Relaxed point defects in ZrSn3O8 (Pmmm)

Each is one defect in a periodic cell, named by the atoms that it adds and removes. Nearby atoms may have rearranged, and its site needn't be the most stable one. Unless it was free, the lattice is the bulk crystal's, which may come from another functional.

Zr in place of one O atom (O63Sn24Zr9, charge +1, atomic moments summing to 0.8 μB), relaxed in r2SCAN:
96
Lattice="-6.7752 0 6.4269 -6.7752 0 -6.4269 0 -13.5575 0" pbc="T T T"
O -6.575 -7.962 -4.987
O -6.697 -1.353 -4.864
O -6.911 -12.299 -4.776
Sn -6.874 -10.265 -4.843
Sn -6.754 -3.356 -4.808
O -6.791 -5.384 -4.748
O -8.772 -6.838 -3.287
O -5.486 -10.161 -3.188
Sn -3.434 -10.09 -3.189
O -8.12 -9.999 -3.239
Sn -6.705 -6.792 -3.227
O -4.662 -6.688 -3.217
O -5.441 -3.378 -3.196
Sn -3.371 -3.39 -3.18
O -8.081 -3.34 -3.209
O -8.878 -0.208 -3.241
Zr -6.824 -0.078 -3.188
O -4.745 -0.069 -3.196
O -9.962 -11.61 -1.92
O -6.83 -12.221 -1.665
Sn -10.02 -6.704 -1.674
Zr -10.209 -0.107 -1.658
Zr -3.416 -13.534 -1.598
O -3.424 -11.45 -1.616
Sn -6.791 -10.154 -1.626
O -3.472 -8.801 -1.593
O -10.364 -8.732 -1.62
O -6.76 -8.082 -1.608
Sn -3.405 -6.766 -1.598
O -6.797 -5.477 -1.629
O -10.099 -4.71 -1.647
O -3.339 -4.724 -1.607
Sn -6.769 -3.411 -1.597
O -10.183 -2.151 -1.574
O -3.409 -2.106 -1.577
O -6.826 -1.352 -1.533
Zr -6.809 -13.498 0
O -4.742 -13.524 0
O -11.487 -13.363 0
O -8.918 -13.356 0
Sn -10.019 -10.874 -0.001
O -8.089 -10.219 0
O -5.515 -10.183 0
O -1.482 -10.17 0
Sn -3.487 -10.148 0
Zr -11.757 -8.773 0
O -8.812 -6.777 0
Sn -6.747 -6.761 0
O -2.099 -6.755 0
O -11.421 -6.68 0
O -4.708 -6.732 0
Sn -0.116 -6.458 0
O -12.213 -3.502 0
Sn -10.148 -3.478 0
O -8.093 -3.457 0
O -5.454 -3.463 0
Sn -3.378 -3.42 0
O -1.289 -3.441 0
O -2.1 -0.04 0
Zr -0.036 -0.004 0
O -6.827 -1.353 1.532
Zr -3.415 -13.533 1.598
O -3.422 -11.45 1.616
Sn -6.792 -10.155 1.627
O -3.471 -8.801 1.592
O -10.364 -8.732 1.62
O -6.76 -8.082 1.607
Sn -3.405 -6.766 1.597
O -6.797 -5.477 1.629
O -10.099 -4.71 1.646
O -3.34 -4.724 1.607
Sn -6.769 -3.411 1.597
O -10.182 -2.151 1.574
O -3.41 -2.106 1.576
O -6.83 -12.222 1.664
Sn -10.02 -6.704 1.674
Zr -10.209 -0.106 1.658
O -9.964 -11.609 1.919
O -5.486 -10.16 3.188
Sn -3.435 -10.089 3.189
O -8.12 -10.001 3.239
Sn -6.705 -6.792 3.227
O -4.662 -6.689 3.217
O -5.441 -3.378 3.196
Sn -3.371 -3.39 3.18
O -8.081 -3.34 3.209
O -8.878 -0.205 3.242
Zr -6.824 -0.08 3.188
O -4.745 -0.065 3.195
O -8.772 -6.841 3.287
O -6.79 -5.384 4.748
O -6.912 -12.3 4.775
Sn -6.873 -10.266 4.843
Sn -6.754 -3.356 4.808
O -6.696 -1.353 4.864
O -6.576 -7.963 4.987

Zr in place of one O atom (O63Sn24Zr9, charge +5, atomic moments summing to 0.6 μB), loosely relaxed in r2SCAN:
96
Lattice="-6.7752 0 6.4269 -6.7752 0 -6.4269 0 -13.5575 0" pbc="T T T"
O -6.762 -8.1 -4.882
O -6.842 -1.281 -4.93
O -6.841 -12.191 -4.788
Sn -6.829 -10.146 -4.838
O -6.638 -5.468 -4.776
Sn -6.804 -3.389 -4.84
Zr -3.643 -9.436 -3.27
O -4.556 -7.248 -3.315
O -8.925 -13.538 -3.236
O -4.81 -13.497 -3.232
Sn -10.109 -10.073 -3.236
O -8.08 -10.073 -3.223
O -5.484 -10.078 -3.242
O -8.821 -6.787 -3.239
Sn -6.769 -6.843 -3.247
O -8.12 -3.325 -3.239
Sn -3.429 -3.319 -3.232
O -5.49 -3.249 -3.236
Zr -6.89 -0.068 -3.232
O -3.259 -11.355 -1.839
O -6.861 -12.186 -1.676
O -6.67 -5.474 -1.705
O -10.243 -4.697 -1.668
O -3.394 -4.689 -1.703
Zr -10.188 -13.506 -1.63
O -10.114 -11.401 -1.62
Sn -6.797 -10.139 -1.625
O -10.144 -8.81 -1.602
O -6.71 -8.092 -1.602
Sn -10.133 -6.755 -1.65
Sn -3.296 -6.689 -1.574
Sn -6.809 -3.392 -1.637
O -3.476 -2.084 -1.572
O -10.193 -2.043 -1.609
Zr -3.685 -0.084 -1.552
O -3.348 -8.753 -1.453
O -6.851 -1.28 -1.536
O -11.62 -13.384 -0.108
O -2.22 -13.434 -0.104
O -5.375 -10.299 -0.087
O -1.24 -10.219 -0.084
Sn -6.702 -6.707 -0.052
O -8.149 -3.481 -0.054
Sn -10.21 -3.411 -0.066
Zr -6.942 -13.426 -0.018
Zr -0.172 -13.429 -0.021
O -8.013 -10.152 0.048
Sn -3.3 -10.186 -0.015
Sn -10.067 -10.128 -0.023
O -11.421 -6.778 -0.007
O -8.787 -6.759 -0.044
Sn -13.5 -6.705 0.006
O -4.65 -6.681 -0.032
O -2.012 -6.671 0.015
O -5.498 -3.453 -0.038
Sn -3.436 -3.463 0.008
O -1.369 -3.491 0.004
O -12.27 -3.443 -0.017
O -8.999 -13.418 0.076
O -4.845 -13.391 0.059
O -12.146 -10.223 0.069
O -6.852 -1.381 1.402
Sn -6.562 -10.044 1.535
O -3.37 -8.829 1.549
O -6.655 -8.041 1.534
Sn -10.078 -6.618 1.522
Sn -6.834 -3.447 1.539
O -10.266 -2.066 1.533
O -3.423 -2.062 1.55
Zr -10.47 -0.087 1.511
Zr -3.419 -13.535 1.588
O -3.341 -11.428 1.611
Sn -3.365 -6.765 1.595
O -6.818 -5.469 1.623
O -3.474 -4.701 1.642
O -10.174 -4.645 1.625
O -7.014 -12.174 1.811
O -10.036 -11.267 1.821
O -4.769 -13.535 3.195
Sn -8.53 -11.768 3.206
O -5.398 -10.134 3.205
O -8.037 -9.851 3.173
O -8.834 -6.989 3.156
Sn -6.717 -6.803 3.186
O -4.675 -6.812 3.192
Sn -3.43 -3.349 3.19
O -8.129 -3.23 3.187
O -5.557 -3.074 3.189
Zr -6.653 -0.561 3.192
O -8.928 -0.143 3.178
O -7.003 -12.178 4.575
O -6.697 -8.034 4.845
O -6.79 -5.471 4.753
Sn -6.835 -3.448 4.835
Sn -6.581 -10.03 4.859
O -6.863 -1.381 4.981

Sn in place of one O atom (O63Sn25Zr8, charge +2), loosely relaxed in r2SCAN:
96
Lattice="-6.7752 0 6.4269 -6.7752 0 -6.4269 0 -13.5575 0" pbc="T T T"
O -6.8 -12.163 -4.822
Sn -6.966 -10.125 -4.753
O -6.74 -8.054 -4.842
O -6.73 -5.438 -4.828
Sn -6.771 -3.374 -4.822
O -6.746 -1.311 -4.836
O -5.501 -10.111 -3.255
O -8.799 -6.769 -3.264
Zr -6.849 -13.555 -3.196
Sn -3.436 -10.108 -3.191
Sn -6.732 -6.736 -3.211
O -4.682 -6.711 -3.204
O -8.093 -3.39 -3.221
O -5.46 -3.362 -3.207
Sn -3.388 -3.431 -3.179
O -8.885 -0.137 -3.237
O -4.767 -0.103 -3.162
O -8.147 -10.051 -3.139
O -10.127 -11.655 -1.947
O -10.286 -8.756 -1.691
Sn -10.072 -6.74 -1.669
Zr -10.286 -0.152 -1.695
Zr -3.409 -13.545 -1.591
O -6.798 -12.163 -1.64
O -3.388 -11.437 -1.597
Sn -6.708 -10.09 -1.618
O -3.408 -8.814 -1.6
O -6.749 -8.043 -1.605
Sn -3.401 -6.766 -1.598
O -6.79 -5.439 -1.611
O -10.188 -4.739 -1.62
O -3.376 -4.722 -1.59
Sn -6.783 -3.38 -1.603
O -10.14 -2.172 -1.59
O -3.399 -2.1 -1.592
O -6.881 -1.304 -1.557
O -11.486 -13.493 0.002
Zr -6.783 -13.494 0
O -4.745 -13.525 0.001
O -2.091 -13.55 -0.001
Zr -0.03 -13.542 -0.001
O -8.937 -13.173 -0.001
Sn -9.653 -11.154 0.002
O -7.957 -10.117 0
O -5.438 -10.133 0.002
Sn -3.425 -10.129 0
O -1.37 -10.121 0.001
Sn -11.453 -9.18 -0.001
O -11.473 -7.01 0
O -8.846 -6.758 -0.001
O -4.706 -6.754 0
O -2.09 -6.78 0
Sn -6.761 -6.73 -0.001
Sn -0.072 -6.684 -0.001
Sn -10.158 -3.487 0
O -12.22 -3.399 0
O -8.105 -3.431 -0.001
O -5.471 -3.375 0
Sn -3.392 -3.405 0
O -1.307 -3.394 0
Zr -3.406 -13.545 1.591
O -6.802 -12.163 1.64
O -3.383 -11.438 1.597
Sn -6.713 -10.089 1.621
O -3.405 -8.815 1.601
O -6.751 -8.042 1.605
Sn -3.4 -6.766 1.597
O -6.79 -5.438 1.609
O -10.188 -4.74 1.619
O -3.374 -4.722 1.589
Sn -6.784 -3.379 1.602
O -10.138 -2.172 1.589
O -3.399 -2.1 1.592
O -6.883 -1.304 1.557
O -10.282 -8.757 1.687
Sn -10.072 -6.741 1.668
Zr -10.283 -0.153 1.695
O -10.122 -11.656 1.951
O -8.145 -10.05 3.147
Zr -6.85 -13.553 3.196
Sn -3.437 -10.111 3.191
Sn -6.733 -6.733 3.211
O -4.682 -6.708 3.203
O -8.093 -3.39 3.221
O -5.459 -3.362 3.205
Sn -3.388 -3.431 3.179
O -8.885 -0.137 3.24
O -4.767 -0.096 3.158
O -5.499 -10.112 3.251
O -8.8 -6.764 3.264
O -6.799 -12.164 4.821
Sn -6.957 -10.123 4.758
O -6.742 -8.048 4.838
O -6.73 -5.435 4.827
Sn -6.77 -3.374 4.821
O -6.742 -1.311 4.835

Sn in place of one O atom (O63Sn25Zr8, charge +4), loosely relaxed in r2SCAN:
96
Lattice="-6.7752 0 6.4269 -6.7752 0 -6.4269 0 -13.5575 0" pbc="T T T"
O -6.873 -12.157 -4.867
O -6.717 -5.445 -4.85
O -6.657 -8.101 -4.836
Sn -6.795 -3.366 -4.815
Sn -6.934 -10.135 -4.732
O -6.833 -1.263 -4.74
O -5.449 -10.266 -3.263
O -8.756 -6.779 -3.256
O -9.02 -13.551 -3.16
Zr -6.991 -13.439 -3.192
Sn -10.146 -10.163 -3.152
Sn -6.686 -6.71 -3.226
O -4.631 -6.721 -3.236
Sn -3.414 -3.454 -3.188
O -8.121 -3.429 -3.225
O -5.481 -3.411 -3.217
O -4.889 -13.406 -3.124
O -8.086 -10.122 -3.095
O -3.364 -8.844 -1.652
O -6.853 -1.332 -1.722
Zr -10.499 -0.127 -1.687
Zr -3.477 -13.536 -1.608
O -3.304 -11.423 -1.623
Sn -6.614 -10.045 -1.606
O -10.185 -8.797 -1.619
O -6.641 -8.031 -1.64
Sn -3.369 -6.778 -1.605
Sn -10.024 -6.733 -1.647
O -6.758 -5.448 -1.593
O -10.164 -4.72 -1.585
O -3.395 -4.719 -1.572
Sn -6.804 -3.416 -1.626
O -10.239 -2.125 -1.629
O -3.437 -2.074 -1.624
O -10.143 -11.513 -1.535
O -7.121 -12.14 -1.398
O -11.631 -13.548 0.001
O -4.823 -13.488 0.001
O -2.188 -13.547 -0.001
Sn -8.815 -11.588 -0.002
O -5.361 -10.19 0.001
Sn -3.335 -10.1 0
O -1.267 -10.054 -0.001
O -7.938 -9.841 0
Sn -11.337 -9.218 0.002
O -11.434 -7.036 0
O -8.786 -6.761 0
Sn -6.714 -6.756 0
O -4.664 -6.798 0
O -2.056 -6.827 -0.001
Sn -0.035 -6.718 0
Sn -10.187 -3.414 -0.001
Sn -3.417 -3.381 0
O -12.26 -3.312 0.001
O -8.115 -3.28 0
O -1.329 -3.307 0
O -5.508 -3.237 0
Zr -6.786 -0.328 -0.001
Zr -0.151 -0.053 0
O -9.002 -0.037 -0.001
O -7.122 -12.141 1.397
O -10.139 -11.514 1.535
Zr -3.475 -13.536 1.608
O -3.3 -11.424 1.622
Sn -6.615 -10.043 1.606
O -10.182 -8.798 1.615
O -6.641 -8.031 1.64
Sn -3.369 -6.777 1.604
Sn -10.024 -6.735 1.647
O -6.758 -5.448 1.592
O -10.164 -4.721 1.584
O -3.393 -4.719 1.572
Sn -6.804 -3.415 1.626
O -10.238 -2.126 1.629
O -3.437 -2.074 1.623
O -3.361 -8.843 1.653
O -6.856 -1.332 1.722
Zr -10.497 -0.128 1.687
O -4.889 -13.404 3.122
O -8.086 -10.122 3.098
O -9.019 -13.549 3.163
Zr -6.99 -13.438 3.193
Sn -10.147 -10.16 3.15
Sn -6.687 -6.709 3.227
O -4.631 -6.72 3.235
Sn -3.414 -3.453 3.188
O -8.121 -3.429 3.225
O -5.481 -3.411 3.217
O -5.448 -10.266 3.261
O -8.757 -6.775 3.256
Sn -6.93 -10.135 4.733
O -6.829 -1.262 4.74
O -6.656 -8.1 4.835
Sn -6.794 -3.365 4.815
O -6.872 -12.156 4.868
O -6.717 -5.445 4.85

Sn in place of one O atom (O63Sn25Zr8, charge +6), loosely relaxed in r2SCAN:
96
Lattice="-6.7752 0 6.4269 -6.7752 0 -6.4269 0 -13.5575 0" pbc="T T T"
Sn -5.373 -11.629 -4.824
Sn -8.145 -8.882 -4.818
O -6.407 -8.012 -4.821
O -6.776 -5.435 -4.821
Sn -6.73 -3.412 -4.82
O -6.774 -1.287 -4.82
O -4.984 -13.267 -3.479
O -8.7 -7.095 -3.387
O -5.428 -10.343 -3.29
O -8.211 -10.156 -3.263
Sn -6.558 -6.705 -3.193
O -4.541 -6.683 -3.185
O -5.428 -3.461 -3.195
Sn -10.109 -3.361 -3.206
O -8.005 -3.075 -3.169
O -9 -0.022 -3.151
Zr -7.042 -0.443 -3.007
O -6.912 -12.319 -1.753
O -3.408 -11.486 -1.682
Sn -6.81 -10.21 -1.712
O -10.253 -8.847 -1.662
O -6.641 -8.141 -1.676
O -9.952 -4.753 -1.689
O -3.492 -2.092 -1.66
Zr -10.402 -13.554 -1.592
Zr -3.628 -13.553 -1.623
O -3.477 -8.848 -1.554
Sn -10.019 -6.81 -1.644
Sn -3.243 -6.81 -1.57
O -6.82 -5.512 -1.601
O -10.268 -2.091 -1.555
O -10.183 -11.487 -1.531
O -3.177 -4.753 -1.525
Sn -6.709 -3.494 -1.545
O -6.628 -1.427 -1.403
Zr -0.269 -0.45 -0.208
Sn -3.55 -10.278 -0.056
O -8.066 -10.132 -0.052
O -8.984 -0.058 -0.067
O -2.227 -0.026 -0.063
Zr -6.878 -13.463 0.039
O -4.819 -13.427 0.024
O -5.55 -10.315 -0.046
Sn -10.064 -10.034 -0.045
O -8.748 -6.925 -0.031
Sn -6.7 -6.844 -0.006
Sn -13.334 -6.707 -0.021
O -11.318 -6.684 -0.029
O -4.622 -6.72 -0.028
O -12.204 -3.459 -0.019
Sn -10.118 -3.524 -0.028
O -5.396 -3.5 0.04
O -8.062 -3.412 0.006
Sn -3.334 -3.36 -0.008
O -1.229 -3.07 -0.046
O -12.201 -10.34 0.072
O -1.435 -10.155 0.051
O -1.926 -7.093 0.171
O -11.763 -13.266 0.265
O -6.995 -12.17 1.606
O -3.44 -11.476 1.606
O -10.144 -11.444 1.605
Sn -6.806 -10.133 1.606
O -3.415 -8.875 1.607
O -10.13 -8.834 1.607
O -6.608 -8.133 1.607
Sn -10.031 -6.783 1.606
Sn -3.453 -6.628 1.606
O -6.74 -5.536 1.606
O -10.052 -4.763 1.605
O -3.114 -4.654 1.606
Sn -6.753 -3.433 1.606
O -10.228 -2.204 1.607
O -3.423 -2.074 1.607
O -6.872 -1.291 1.608
Zr -10.04 -0.258 1.607
Zr -3.513 -0.016 1.606
Zr -6.877 -13.459 3.176
O -4.819 -13.428 3.188
O -8.748 -6.924 3.242
Sn -6.7 -6.842 3.218
O -4.622 -6.718 3.24
Sn -10.118 -3.525 3.24
O -5.395 -3.503 3.172
O -8.062 -3.414 3.206
O -5.551 -10.318 3.259
Sn -3.552 -10.279 3.269
O -8.066 -10.134 3.264
Sn -10.065 -10.036 3.256
O -8.984 -0.054 3.28
O -6.627 -1.429 4.612
O -6.82 -5.512 4.814
Sn -6.708 -3.494 4.757
Sn -6.811 -10.21 4.926
O -6.641 -8.14 4.887
O -6.914 -12.32 4.969

Sn in place of one O atom (O63Sn25Zr8, charge +3, atomic moments summing to 0.8 μB), relaxed in r2SCAN:
96
Lattice="-6.7752 0 6.4269 -6.7752 0 -6.4269 0 -13.5575 0" pbc="T T T"
O -6.685 -8.092 -4.878
O -6.812 -12.165 -4.822
O -6.727 -5.446 -4.816
Sn -6.77 -3.373 -4.818
O -6.764 -1.305 -4.825
Sn -7.002 -10.152 -4.721
O -5.51 -10.104 -3.263
O -8.777 -6.804 -3.271
Zr -6.865 -13.55 -3.189
Sn -3.451 -10.099 -3.204
Sn -6.71 -6.751 -3.214
O -4.658 -6.755 -3.222
O -8.091 -3.392 -3.219
O -5.455 -3.36 -3.209
Sn -3.384 -3.438 -3.18
O -8.91 -0.074 -3.21
O -4.777 -0.066 -3.162
O -8.166 -10.062 -3.106
O -10.225 -11.597 -1.855
Sn -10.036 -6.746 -1.666
Zr -10.318 -0.168 -1.691
Zr -3.415 -13.547 -1.59
O -6.821 -12.153 -1.625
O -3.383 -11.43 -1.613
Sn -6.695 -10.089 -1.612
O -10.255 -8.784 -1.624
O -3.394 -8.82 -1.6
O -6.731 -8.048 -1.606
Sn -3.394 -6.769 -1.598
O -6.768 -5.446 -1.62
O -10.176 -4.747 -1.624
O -3.375 -4.727 -1.59
Sn -6.78 -3.384 -1.604
O -10.147 -2.172 -1.587
O -3.391 -2.095 -1.599
O -6.884 -1.302 -1.565
Zr -0.045 -13.552 0
O -11.505 -13.51 0.002
Zr -6.785 -13.509 0
O -4.75 -13.512 0.002
O -2.101 -13.535 -0.001
O -8.952 -13.167 -0.001
Sn -9.599 -11.159 0.001
O -7.973 -10.062 -0.001
O -5.431 -10.139 0.002
Sn -3.414 -10.137 0
O -1.342 -10.127 0.001
Sn -11.522 -9.089 0
O -11.463 -6.975 0
O -8.822 -6.752 -0.001
O -4.693 -6.765 0
O -2.083 -6.792 -0.001
Sn -6.74 -6.726 -0.001
Sn -0.078 -6.657 -0.001
Sn -10.154 -3.498 -0.001
O -12.221 -3.405 0
O -8.1 -3.437 -0.001
O -5.467 -3.369 0
Sn -3.389 -3.404 0
O -1.303 -3.407 0
Zr -3.411 -13.547 1.59
O -6.826 -12.153 1.625
O -3.378 -11.43 1.614
Sn -6.699 -10.089 1.614
O -10.25 -8.785 1.622
O -3.39 -8.82 1.601
O -6.733 -8.047 1.605
Sn -3.393 -6.769 1.597
O -6.769 -5.446 1.618
O -10.176 -4.747 1.623
O -3.373 -4.727 1.589
Sn -6.78 -3.384 1.603
O -10.144 -2.172 1.586
O -3.39 -2.095 1.598
O -6.886 -1.303 1.565
Sn -10.035 -6.746 1.664
Zr -10.313 -0.168 1.691
O -10.221 -11.598 1.857
O -8.165 -10.061 3.112
Zr -6.865 -13.549 3.189
Sn -3.452 -10.099 3.204
O -4.658 -6.753 3.22
Sn -6.71 -6.749 3.214
O -8.091 -3.392 3.219
O -5.455 -3.36 3.208
Sn -3.384 -3.438 3.179
O -8.909 -0.072 3.215
O -4.777 -0.06 3.159
O -5.51 -10.105 3.26
O -8.778 -6.8 3.27
Sn -6.995 -10.151 4.724
O -6.81 -12.166 4.822
O -6.726 -5.445 4.815
Sn -6.769 -3.372 4.818
O -6.76 -1.305 4.824
O -6.688 -8.088 4.875

Sn in place of one O atom (O63Sn25Zr8, charge +5, atomic moments summing to 0.7 μB), loosely relaxed in r2SCAN:
96
Lattice="-6.7752 0 6.4269 -6.7752 0 -6.4269 0 -13.5575 0" pbc="T T T"
Sn -5.592 -11.579 -4.823
Sn -8.16 -8.883 -4.819
O -6.425 -8.011 -4.821
O -6.772 -5.438 -4.821
Sn -6.713 -3.413 -4.821
O -6.737 -1.312 -4.82
O -4.883 -13.375 -3.389
O -8.712 -7.088 -3.385
O -8.23 -10.137 -3.253
O -5.444 -10.294 -3.249
Sn -6.571 -6.701 -3.192
O -4.556 -6.693 -3.189
O -5.413 -3.474 -3.194
Sn -10.096 -3.375 -3.206
O -8.001 -3.144 -3.18
O -8.95 -0.024 -3.171
Zr -6.974 -0.374 -3.04
O -6.882 -12.291 -1.732
O -3.414 -11.491 -1.667
Sn -6.829 -10.194 -1.696
O -10.259 -8.851 -1.656
O -6.67 -8.124 -1.666
O -9.96 -4.764 -1.679
O -3.484 -8.851 -1.559
Sn -10.032 -6.819 -1.639
Sn -3.256 -6.819 -1.575
O -6.814 -5.505 -1.598
Sn -6.704 -3.484 -1.555
O -10.233 -2.11 -1.566
O -3.457 -2.11 -1.649
Zr -10.367 -0.013 -1.576
Zr -3.593 -0.013 -1.638
O -10.189 -11.491 -1.547
O -3.184 -4.764 -1.535
O -6.641 -1.417 -1.437
Zr -0.2 -0.379 -0.174
Sn -3.569 -10.277 -0.057
O -8.942 -0.04 -0.057
Zr -6.848 -13.472 0.037
O -4.786 -13.447 0.022
O -12.218 -10.292 0.032
O -5.571 -10.279 -0.031
Sn -10.123 -10.064 -0.034
O -8.109 -10.144 -0.044
O -1.454 -10.136 0.04
O -8.759 -6.906 -0.027
Sn -6.713 -6.832 -0.004
Sn -13.347 -6.702 -0.023
O -11.332 -6.694 -0.025
O -4.635 -6.727 -0.029
O -12.188 -3.473 -0.02
Sn -10.104 -3.513 -0.021
O -5.388 -3.495 0.032
O -8.047 -3.414 0.006
Sn -3.321 -3.375 -0.008
O -1.225 -3.14 -0.035
O -2.176 -0.029 -0.044
O -11.66 -13.371 0.175
O -1.937 -7.087 0.169
O -6.971 -12.173 1.606
O -10.293 -11.455 1.606
O -3.453 -11.469 1.606
Sn -6.85 -10.131 1.606
O -3.429 -8.866 1.607
O -10.128 -8.838 1.607
O -6.637 -8.124 1.607
Sn -10.044 -6.79 1.606
Sn -3.468 -6.638 1.606
O -6.731 -5.525 1.606
O -10.048 -4.765 1.606
O -3.138 -4.67 1.606
Sn -6.739 -3.424 1.606
O -10.19 -2.192 1.606
O -3.407 -2.088 1.607
O -6.828 -1.301 1.607
Zr -10.063 -0.211 1.607
Zr -3.465 -0.021 1.607
Zr -6.848 -13.471 3.177
O -4.786 -13.449 3.191
O -5.571 -10.282 3.243
Sn -10.124 -10.065 3.246
O -8.758 -6.906 3.239
Sn -6.713 -6.831 3.216
O -4.635 -6.725 3.241
Sn -10.104 -3.513 3.234
O -5.388 -3.497 3.18
O -8.047 -3.415 3.206
Sn -3.57 -10.278 3.27
O -8.109 -10.145 3.256
O -8.942 -0.036 3.27
O -6.639 -1.417 4.647
O -6.814 -5.505 4.811
Sn -6.704 -3.484 4.767
O -6.883 -12.293 4.947
Sn -6.83 -10.194 4.909
O -6.67 -8.124 4.877
